Relaxed structures: amorphous La51Sc35Lu14 oxide

A learned potential made each cell by melting and quenching, and DFT then relaxed it at 0 K.

A cell of the glass, with its volume free (La20Lu6O60Sc14), relaxed in r2SCAN+rVV10:
100
Lattice="11.4689 0 0 0 11.4689 0 0 0 11.4689" pbc="T T T"
O 4.109 2.155 0.148
O 8.422 8.569 0.08
O 1.065 3.065 0.228
O 2.914 7.274 0.157
Sc 8.838 1.184 0.269
O 7.595 4.549 0.25
O 2.237 0.04 0.368
O 6.842 1.008 0.439
La 9.856 4.328 1.019
Lu 7.11 10.285 1.022
O 9.506 10.917 1.054
La 5.999 3.033 1.344
O 4.798 10.147 1.282
Sc 3.976 5.905 1.418
La 2.152 9.246 1.432
La 7.367 6.922 1.472
Lu 2.531 2.163 1.562
O 9.25 2.363 1.906
O 3.364 4.088 2.296
O 0.648 0.814 2.503
O 5.573 6.068 2.634
O 7.239 8.827 2.666
Sc 10.751 10.708 2.818
O 8.707 5.648 2.855
O 2.894 7.018 2.881
O 0.215 8.845 2.877
O 11.304 4.588 2.964
O 6.869 0.021 3.112
Lu 4.815 10.957 3.231
O 3.64 1.279 3.274
O 2.839 10.067 3.646
O 6.338 3.189 3.654
La 10.722 2.448 3.782
La 1.902 5.077 3.832
La 10.287 6.911 4.066
O 9.39 0.021 4.157
Sc 1.936 0.425 4.236
Sc 7.619 9.941 4.234
La 4.678 7.512 4.415
Lu 7.479 4.883 4.485
O 0.31 10.815 4.63
O 1.561 2.592 4.746
O 5.661 9.657 4.844
La 4.329 2.954 4.929
O 9.204 8.781 4.86
Lu 1.4 8.89 4.899
La 7.609 1.455 5.015
O 9.027 3.311 5.112
O 0.885 6.705 5.133
O 3.773 5.363 5.612
O 6.425 6.534 5.613
O 5.456 1.132 5.847
O 9.088 5.936 5.865
Sc 10.192 10.499 5.927
O 2.437 0.098 6.249
O 3.144 8.384 6.174
O 6.555 3.73 6.286
O 8.057 10.599 6.502
O 0.036 9.063 6.6
La 8.061 7.911 6.831
La 4.539 10.482 6.838
La 1.453 2.043 7.125
O 10.979 0.399 7.194
Lu 5.505 5.359 7.195
La 2.138 6.378 7.193
O 3.831 2.921 7.395
La 8.848 4.157 7.426
O 8.09 1.845 7.734
Sc 5.942 2.194 7.696
O 10.792 3.054 8.031
O 6.209 8.89 8.06
La 1.148 10.073 8.342
O 7.33 6.138 8.53
Sc 7.384 10.777 8.543
O 5.673 0.419 8.556
O 4.106 6.046 8.621
Sc 9.889 1.185 8.71
O 1.801 7.856 8.9
O 8.949 9.029 8.9
O 5.877 3.739 8.99
O 1.532 4.872 9.042
O 3.417 10.189 9.021
O 1.628 1.869 9.402
La 3.501 3.69 9.731
La 4.179 8.067 9.715
Sc 0.144 3.623 9.824
O 11.213 11.215 9.831
O 8.651 0.05 9.924
Sc 7.356 8.223 9.86
Sc 6.436 5.2 10.234
O 6.37 9.909 10.421
O 10.562 5.198 10.459
O 10.229 2.191 10.597
La 0.789 6.804 10.606
La 4.538 0.051 10.706
Sc 9.895 9.808 10.697
O 6.071 7.08 10.934
Sc 0.724 1.023 10.99
O 0.171 8.875 11.228
O 4.794 4.769 11.404

A cell of the glass, with its volume free (La21Lu5O60Sc14), relaxed in r2SCAN+rVV10:
100
Lattice="11.562 0 0 0 11.562 0 0 0 11.562" pbc="T T T"
O 4.357 9.624 0.148
La 6.893 9.859 0.147
Lu 3.383 0.051 0.201
O 7.88 7.662 0.218
Sc 10.601 0.377 0.273
O 1.114 0.816 0.394
O 1.2 4.754 0.447
La 6.23 1.857 0.935
O 10.526 10.022 0.868
O 0.506 7.429 1.002
La 2.096 2.864 1.404
O 9.847 5.579 1.472
Sc 9.782 3.431 1.628
O 3.417 7.262 1.605
O 4.083 1.386 1.862
O 7.314 0.023 2.106
Sc 0.369 5.69 2.053
Sc 4.135 9.067 2.082
O 2.626 10.485 2.148
O 7.921 2.983 2.247
O 5.777 5.402 2.221
O 6.142 8.61 2.175
La 0.513 9.373 2.304
O 10.308 1.453 2.438
La 7.76 6.81 2.414
O 11.243 3.92 2.968
O 2.61 4.751 2.977
Sc 4.052 6.107 3.108
Sc 8.581 1.212 3.481
Sc 6.981 9.925 3.469
Sc 3.421 0.391 3.594
O 1.805 1.766 3.643
O 8.567 8.553 3.595
Lu 6.484 3.994 3.683
O 4.937 10.537 3.701
O 0.241 6.786 3.756
Sc 11.478 2.231 4.044
O 3.521 7.874 4.334
O 8.024 5.14 4.453
O 8.246 11.165 4.593
O 0.202 9.576 4.683
O 7.239 2.278 4.765
O 4.856 4.93 4.856
La 10.329 5.326 4.909
O 4.296 1.699 4.98
La 2.78 3.606 5.006
O 9.988 1.688 5.218
Lu 1.418 7.615 5.327
Sc 4.308 9.389 5.426
O 2.919 10.939 5.411
O 0.409 3.685 5.548
O 6.398 9.474 5.45
La 9.383 9.379 5.625
La 6.335 0.42 5.729
Sc 1.01 10.672 6.151
O 2.283 5.853 6.27
O 11.167 7.182 6.609
La 7.555 3.658 6.735
La 4.497 6.058 6.943
O 1.099 0.998 6.985
O 8.102 7.779 6.995
O 1.86 9.061 7.007
Sc 10.582 1.432 7.105
O 4.722 8.238 7.147
La 3.46 1.019 7.181
O 9.621 4.757 7.157
O 10.703 10.794 7.154
Sc 6.663 9.067 7.462
O 5.695 2.189 7.599
O 5.131 10.874 7.557
La 0.788 4.683 7.726
O 7.955 10.629 7.654
O 2.881 3.371 7.842
O 8.672 1.911 7.951
Lu 9.522 6.696 8.036
O 6.352 5.103 8.094
O 11.212 2.845 8.549
Lu 0.517 8.332 8.502
Sc 9.589 10.587 8.981
La 6.8 0.693 9.082
O 10.057 8.652 9.187
La 3.913 9.437 9.198
O 0.118 6.368 9.295
La 4.658 3.56 9.423
O 6.283 8.704 9.517
O 2.983 11.56 9.477
La 1.233 1.548 9.694
La 9.21 3.465 9.704
O 4.204 5.913 9.709
O 11.004 0.151 9.832
O 8.776 5.823 9.86
O 1.97 8.496 9.962
La 6.555 6.497 10.145
O 6.851 2.904 10.413
O 8.428 11.254 10.528
O 5.553 0.285 11.026
O 3.306 2.481 10.967
La 2.38 6.596 11.172
La 10.14 7.393 11.278
O 10.158 2.504 11.496

A cell of the glass, with its volume free (La20Lu6O60Sc14), relaxed in r2SCAN+rVV10:
100
Lattice="11.3603 0 0 0 11.3603 0 0 0 11.3603" pbc="T T T"
La 8.301 9.907 0.111
O 7.108 7.795 0.206
La 2.859 0.658 0.335
O 9.532 5.413 0.502
Sc 2.043 8.63 0.497
O 0.843 10.334 0.727
O 3.703 7.369 0.942
La 6.606 1.554 0.997
O 0.969 6.722 0.96
O 9.875 8.162 1.193
O 0.159 3.561 1.565
O 8.729 2.508 1.731
O 3.038 4.54 1.737
Sc 5.039 4.82 1.705
O 7.015 5.441 1.679
La 5.237 9.024 1.709
Sc 8.327 7.015 1.789
Sc 11.059 5.456 1.987
O 9.451 10.657 2.089
O 3.948 10.982 2.318
O 1.801 1.251 2.446
Sc 11.004 9.337 2.462
O 6.607 10.947 2.451
O 5.876 3.197 2.596
La 10.578 1.264 2.736
O 1.734 8.862 2.668
Lu 1.823 3.307 2.923
Lu 7.978 4.089 2.96
O 7.268 8.161 3.028
O 9.37 5.773 3.156
La 2.754 6.803 3.364
Sc 2.198 10.788 3.39
O 4.827 5.647 3.618
Lu 8.096 10.068 3.728
O 0.793 5.371 3.785
O 4.638 8.528 3.86
O 0.269 10.83 3.949
Sc 5.146 11.254 4.022
O 9.946 8.732 4.149
O 0.063 2.681 4.406
Lu 6.381 6.872 4.563
Lu 5.148 3.553 4.722
O 8.909 0.504 4.81
O 2.946 3.844 4.83
O 7.05 4.641 4.805
O 5.758 1.507 4.942
O 3.336 10.941 5.098
La 10.348 6.557 5.217
O 6.427 10.234 5.285
Sc 1.147 3.879 5.647
O 2.691 7.666 5.762
Sc 4.323 8.898 5.849
O 8.147 6.889 5.983
La 10.531 10.157 5.97
Sc 7.117 0.627 6.218
O 10.063 4.342 6.315
La 10.166 2.003 6.4
O 5.325 7.265 6.361
O 1.486 2.11 6.804
O 5.274 3.963 6.915
Sc 2.639 0.21 7.009
O 1.13 5.405 6.982
O 10.756 8.118 6.985
O 8.014 2.315 7.132
La 7.609 4.7 7.064
La 3.656 5.606 7.072
O 0.912 10.683 7.539
O 8.814 11.042 7.458
O 3.648 9.848 7.619
La 1.659 8.275 7.807
La 8.04 8.169 7.949
O 5.973 0.694 7.981
Sc 10.906 4.831 8.167
O 10.795 2.825 8.561
O 6.616 6.266 8.747
O 3.204 1.015 8.831
Sc 1.598 2.463 8.797
O 9.3 5.861 8.801
O 6.203 9.163 8.891
Lu 7.929 0.999 9.048
O 2.978 3.872 8.955
O 3.149 6.772 9.004
La 4.988 2.746 9.111
Sc 4.982 10.671 9.149
O 9.51 9.076 9.749
La 11.312 10.766 9.895
O 0.385 4.885 10.006
La 5.069 7.506 10.031
O 7.428 2.912 10.056
O 1.07 8.55 10.066
O 0.946 1.62 10.542
La 10.613 7.088 10.529
O 6.591 11.353 10.544
O 9.457 0.643 10.568
La 7.454 5.181 10.622
La 2.526 5.267 10.906
O 3.835 9.83 10.884
La 10.318 2.988 10.976
O 5.077 5.082 10.987
O 4.591 2.094 11.334

A cell of the glass, with its volume free (La21Lu5O60Sc14), relaxed in r2SCAN+rVV10:
100
Lattice="11.557 0 0 0 11.557 0 0 0 11.557" pbc="T T T"
La 7.208 10.332 0.166
Sc 8.773 2.187 0.296
O 0.536 11.396 0.415
O 5.182 8.992 0.508
La 4.617 6.701 0.721
La 0.452 2.27 0.79
O 9.239 9.274 0.894
O 8.873 0.296 1.036
La 4.588 1.752 0.967
O 3.028 11.178 1.272
O 6.501 5.355 1.454
La 0.848 6.367 1.616
O 6.127 0.083 1.814
O 9.995 6.707 1.797
O 9.86 2.838 1.88
O 0.964 4.209 1.952
La 8.659 4.878 2.213
Lu 1.142 10.834 2.429
La 4.66 10.119 2.536
O 0.724 8.691 2.612
O 3.605 6.941 2.86
Sc 8.561 0.204 3.008
O 1.108 1.392 2.976
O 4.102 1.504 3.334
La 9.905 8.709 3.263
O 7.836 9.951 3.48
O 10.499 11.018 3.535
La 0.04 3.438 3.955
O 2.775 10.473 4.013
O 7.868 1.681 4.085
O 7.51 7.188 4.311
La 2.146 7.979 4.41
Sc 2.477 1.103 4.501
O 9.475 4.386 4.474
La 5.294 6.238 4.53
O 0.27 6.444 4.688
O 5.026 8.633 4.763
La 5.718 1.763 4.902
Sc 6.998 9.087 5.081
O 1.98 2.957 5.297
O 10.864 1.78 5.496
O 5.175 4.067 5.548
O 6.157 10.93 5.62
Sc 10.734 11.188 5.645
La 9.132 6.299 5.672
O 10.214 9.182 5.694
O 3.122 6.062 5.91
Lu 4.106 10.359 5.928
O 1.227 11.409 6.001
La 8.775 2.578 6.125
O 3.81 1.009 6.163
Sc 3.237 4.101 6.38
O 2.819 8.734 6.652
O 9.016 0.228 6.95
O 8.092 4.696 7.011
La 0.787 6.301 7.027
O 5.666 6.414 7.053
O 7.585 8.701 7.076
La 0.8 1.994 7.335
O 6.499 2.115 7.394
Sc 6.134 4.37 7.535
Sc 3.855 7.227 7.61
O 1.549 4.138 7.731
O 10.159 6.497 7.704
La 7.028 10.967 7.835
Lu 1.665 10.276 7.918
O 4.51 10.496 8.036
O 10.134 2.772 8.142
O 0.565 8.413 8.132
O 4.204 3.795 8.199
La 9.919 8.962 8.23
O 11.247 11.173 8.179
La 4.373 1.381 8.554
O 2.38 6.496 8.728
O 2.175 0.691 8.84
Sc 9.862 0.838 8.823
Lu 6.765 7.442 8.764
La 9.32 4.918 9.215
O 6.823 5.136 9.36
O 4.715 7.617 9.427
O 6.566 9.503 9.607
O 8.845 10.948 9.787
O 8.62 7.326 9.889
La 2.708 4.504 10.006
Sc 4.566 9.594 9.973
O 2.453 9.681 10
Lu 1.284 7.825 10.113
O 10.999 9.03 10.544
O 4.533 0.111 10.577
O 10.306 1.56 10.701
O 11.349 6.299 10.854
Sc 2.385 11.553 10.906
O 2.502 2.155 11.172
Sc 6.55 4.29 11.197
O 4.53 4.353 11.331
O 8.644 4.25 11.401
Sc 9.842 7.599 11.413
Sc 10.277 10.773 11.377
O 6.73 2.324 11.506
O 2.474 6.546 11.51

A cell of the glass, with its volume free (La20Lu6O60Sc14), relaxed in r2SCAN+rVV10:
100
Lattice="11.486 0 0 0 11.486 0 0 0 11.486" pbc="T T T"
O 0.848 9.628 0.008
Sc 7.933 0.308 0.323
Lu 2.873 9.981 0.344
O 6.03 11.001 0.575
La 5.331 7.504 0.75
Sc 0.078 11.409 0.737
La 2.133 5.325 0.81
La 4.382 1.436 1.049
Lu 9.992 8.857 1.209
O 2.044 0.249 1.6
O 3.311 3.388 1.702
O 9.202 5.505 1.691
O 10.8 1.476 1.828
O 0.407 4.217 1.878
O 3.89 6.043 2.147
O 8.159 8.613 2.141
O 3.787 9.262 2.153
O 8.153 0.344 2.363
O 11.058 10.199 2.412
La 6.31 10.215 2.884
O 5.768 7.813 3.048
O 5.32 1.064 3.14
La 1.328 2.264 3.067
La 7.722 6.65 3.348
Sc 9.982 0.139 3.446
O 6.213 4.336 3.384
Sc 4.265 4.371 3.381
O 1.788 7.657 3.363
Lu 10.448 4.875 3.46
La 1.77 10.096 3.521
La 7.416 2.329 3.616
Sc 3.866 7.472 3.644
O 0.322 0.475 4.246
O 10.287 6.816 4.393
O 3.225 2.947 4.532
O 8.739 4.219 4.536
O 0.074 3.509 4.706
O 9.132 1.338 4.917
O 4.444 5.717 4.972
Sc 0.713 7.284 4.955
O 9.411 10.281 5.238
O 6.365 10.686 5.194
O 2.724 11.144 5.351
O 7.284 7.376 5.53
O 3.959 8.399 5.503
La 4.535 1.044 5.614
O 0.84 9.109 5.689
O 6.576 2.247 5.847
O 1.819 5.947 5.773
La 6.674 4.724 5.974
Sc 8.034 11.416 6.163
Lu 10.018 2.911 6.274
La 1.862 3.658 6.33
La 9.308 8.15 6.374
Sc 5.913 8.916 6.444
La 11.407 11.209 6.407
Sc 3.541 6.612 6.587
Sc 2.819 9.686 6.784
O 0.471 1.795 7.144
O 8.529 4.092 7.316
O 7.56 9.655 7.353
O 4.646 10.389 7.425
O 11.215 4.295 7.635
O 9.106 1.169 7.684
O 3.452 2.234 7.684
O 5.209 7.299 7.873
O 2.482 7.996 7.907
O 10.972 6.98 8.012
O 2.988 5.301 8.141
O 1.54 10.608 8.135
O 5.884 4.291 8.18
O 8.25 6.95 8.245
Sc 9.615 5.383 8.431
O 10.154 10.039 8.519
La 1.797 1.195 9.032
La 7.477 2.649 8.979
Lu 0.954 5.414 9.014
Lu 6.517 6.07 9.211
La 0.487 8.694 9.291
Sc 3.606 7.272 9.389
Sc 9.685 0.318 9.459
La 4.067 3.68 9.481
La 8.301 8.946 9.607
La 5.292 11.032 9.582
O 7.634 11.285 9.745
O 8.114 4.73 9.973
O 1.691 3.728 10.337
O 10.647 5.164 10.311
O 11.405 1 10.442
O 5.565 2.008 10.374
O 1.879 6.858 10.431
O 4.684 5.89 10.524
O 4.254 8.854 10.548
O 3.359 0.219 10.642
O 8.842 1.87 10.82
O 9.966 7.79 10.857
O 7.241 7.201 10.977
Sc 9.014 6.045 11.287
La 10.771 3.113 11.464
O 9.551 10.585 11.462

A cell of the glass, with its volume free (La20Lu6O60Sc14), relaxed in r2SCAN+rVV10:
100
Lattice="11.5973 0 0 0 11.5973 0 0 0 11.5973" pbc="T T T"
Lu 10.345 10.071 0.064
O 2.942 4.943 0.193
Sc 1.616 0.475 0.315
O 2.461 7.874 0.59
Sc 9.134 1.565 0.82
O 10.951 2.675 0.878
O 0.848 10.29 0.943
O 2.782 1.994 1
La 7.057 9.797 1.181
O 0.178 5.905 1.286
O 6.343 7.605 1.381
O 9.002 11.325 1.448
O 5.194 4.865 1.749
O 9.935 8.523 1.657
O 5.744 0.316 1.985
O 8.806 5.619 2.039
La 0.704 8.061 2.111
O 8.614 2.628 2.52
La 2.969 4.01 2.479
La 10.664 4.263 2.638
La 7.021 4.336 2.965
La 4.816 7.034 2.96
La 8.728 7.618 3.444
La 3.996 11.576 3.497
La 7.553 0.72 3.566
O 4.614 9.257 3.606
O 7.655 9.89 3.596
O 2.339 7.336 3.707
O 1.067 4.08 3.833
O 3.265 2.22 4.042
O 6.217 2.612 4.396
O 6.716 6.45 4.397
O 4.212 5.064 4.508
O 10.525 6.401 4.513
Sc 3.181 8.667 4.926
O 2.269 10.474 4.96
Sc 4.541 3.286 5.234
O 5.462 11.468 5.18
O 10.748 1.389 5.254
La 1.297 2.144 5.534
La 1.18 5.984 5.454
La 6.522 9.404 5.638
O 8.805 8.556 5.694
O 8.09 0.575 5.827
La 9.974 10.665 5.758
O 4.736 7.917 6.1
Sc 5.62 6.05 6.225
O 2.1 8.099 6.539
Lu 9.364 6.653 6.6
O 1.166 4.034 6.738
La 6.125 1.384 6.867
Lu 9.465 2.132 6.872
O 3.717 2.363 6.936
O 5.794 4.04 6.85
Sc 1.686 10.111 6.855
O 9.414 4.399 7.003
O 11.418 9.538 7.03
O 1.17 0.426 7.358
O 11.436 6.491 7.355
O 7.191 6.618 7.396
O 3.849 5.817 7.575
O 9.709 0.029 7.868
Sc 3.494 7.732 8.019
O 6.824 9.819 8.145
O 7.792 2.162 8.244
Lu 11.314 4.537 8.174
O 3.342 9.992 8.168
Sc 4.288 4.028 8.256
O 10.899 2.394 8.469
La 2.997 0.832 8.704
O 9.406 7.515 8.657
Lu 11.431 8.217 8.711
La 7.684 4.495 8.844
Sc 11.337 0.376 8.915
O 5.339 0.535 8.91
Sc 7.516 8.012 9.023
Sc 5.14 10.051 9.274
O 1.965 7.672 9.431
La 7.987 0.057 9.536
O 5.056 8.031 9.467
O 5.555 4.536 9.704
O 3.702 2.729 9.803
O 0.372 10.226 9.788
O 0.851 4.352 10.064
O 9.764 4.52 10.131
O 1.142 1.562 10.313
O 7.408 6.484 10.374
Sc 10.919 2.897 10.503
O 10.121 0.681 10.673
O 8.544 9.348 10.678
Sc 1.936 9.309 10.826
O 3.043 11.094 10.94
Sc 2.303 3.248 10.963
O 11.402 7.923 10.973
O 6.014 10.711 10.955
Lu 1.387 6.253 11.093
La 5.217 6.234 11.166
O 7.487 1.744 11.283
La 5.266 1.28 11.451
La 9.424 6.651 11.512
